Relaxed surfaces of Ge2Ga2SeS (R3m)

Miller indices refer to the conventional cell with roughly a = 3.8 Å, c = 33.0 Å. A slab's termination, or an adsorbate's site, needn't be the most stable one. Unless it was free, the lattice is the bulk crystal's, which may come from another functional.

A (0001) slab (2 Ga, 2 Ge, 1 S and 1 Se atoms), relaxed in r2SCAN+rVV10 with the first 2 atoms held:
6
Lattice="3.8167 0 0 -1.9084 3.3054 0 0 0 21.7322" pbc="T T F"
Ge 1.908 1.102 10.338
Ge 0 2.204 11.228
S 0 0 6.97
Ga 1.908 1.102 7.917
Ga 0 2.204 13.645
Se 0 0 14.765

A (11-20) slab (12 Ga, 12 Ge, 6 S and 6 Se atoms), relaxed in r2SCAN+rVV10:
36
Lattice="6.6108 0 0 2.2036 10.9891 0 0 0 23.4818" pbc="T T F"
Ge 2.521 5.053 6.262
Se 4.372 9.209 6.804
S 4.313 1.643 7.248
Ge 7.081 5.889 7.208
Ga 2.441 2.858 7.402
Ga 6.385 8.216 7.386
Ge 3.134 5.954 8.654
Ge 5.448 5.043 8.83
Ga 3.283 8.388 8.779
S 1.046 1.736 8.944
Ga 5.439 2.602 8.926
Se 7.712 9.554 8.925
Ge 2.154 5.065 10.7
Se 4.377 9.477 10.73
Ga 2.142 2.648 10.822
Ge 6.534 5.985 10.814
Ga 6.598 8.408 10.84
S 4.341 1.713 10.85
S 1.035 1.713 12.631
Ga 3.293 8.408 12.642
Ga 5.447 2.648 12.66
Ge 3.228 5.985 12.668
Ge 5.46 5.065 12.782
Se 7.683 9.477 12.752
S 4.351 1.736 14.537
Ga 2.134 2.602 14.556
Se 4.407 9.554 14.557
Ge 2.142 5.043 14.652
Ga 6.588 8.388 14.703
Ge 6.44 5.954 14.828
Ga 5.746 2.858 16.08
Ga 3.08 8.216 16.096
S 1.007 1.643 16.234
Ge 3.776 5.889 16.274
Se 7.677 9.209 16.678
Ge 5.827 5.053 17.22

A (0 1 -1 14) slab (12 Ga, 12 Ge, 6 S and 6 Se atoms), relaxed in r2SCAN+rVV10 with the first 20 atoms held:
36
Lattice="3.8167 0 0 0 18.9393 0 0 0 27.9579" pbc="T T F"
S 0 1.971 10.806
Ga 1.908 3.418 10.938
Se 1.908 14.569 11.398
S 1.908 18.219 12.724
Ga 0 0.726 12.856
Ge 1.908 4.823 12.91
Ge 0 6.237 12.995
Ga 1.908 10.332 13.047
Se 0 11.877 13.316
S 0 15.526 14.642
Ge 0 2.131 14.828
Ga 1.908 16.974 14.774
Ge 1.908 3.544 14.913
Ga 0 7.64 14.964
Se 1.908 9.185 15.234
S 1.908 12.834 16.559
Ge 1.908 18.378 16.746
Ge 0 0.852 16.831
Ga 1.908 4.948 16.882
Se 0 6.493 17.152
S 0 7.243 7.155
Ga 1.908 8.558 7.682
S 1.908 4.541 8.88
Ge 1.908 10.552 9.036
Ge 0 11.989 8.974
Ga 0 5.94 9.153
Ge 0 7.534 10.97
Ge 1.908 8.989 10.982
Ga 0 13.208 11.175
Ga 0 14.088 16.598
Ge 1.908 16.585 18.484
Ga 0 2.314 18.742
Ge 0 15.124 18.94
Se 1.908 3.829 19.102
Ga 1.908 18.431 20.01
Se 0 0.867 20.789

A (0 1 -1 11) slab (10 Ga, 10 Ge, 5 S and 5 Se atoms), relaxed in r2SCAN+rVV10 with the first 12 atoms held:
30
Lattice="3.8167 0 0 1.9084 16.36 0 0 0 26.4115" pbc="T T F"
Ge 1.908 15.71 10.984
S 1.908 10.183 11.449
Ga 3.817 11.636 11.411
Ga 1.908 2.388 12.694
Se 3.817 3.954 12.781
Ge 1.908 14.675 13.123
Ge 3.817 13.262 13.204
Ga 1.908 9.187 13.631
S 3.817 7.734 13.669
Ga 1.908 16.3 14.914
Se 1.908 1.506 15.001
Ge 3.817 12.227 15.343
S 1.908 15.064 7.246
Ga 1.908 0.07 7.613
Ge 3.817 3.625 8.534
Ge 1.908 2.194 8.752
S 3.817 12.52 9.229
Ga 1.908 13.933 9.349
Ga 3.817 5.15 10.547
Se 1.908 6.542 10.554
Ge 1.908 0.799 10.819
Ge 1.908 10.77 15.507
S 1.908 5.266 15.598
Ga 3.817 6.489 15.719
Ga 3.817 13.927 17.051
Se 1.908 15.466 17.256
Ge 1.908 9.261 17.497
Ge 3.817 7.839 17.848
Ga 1.908 11.308 18.732
Se 3.817 12.762 19.29
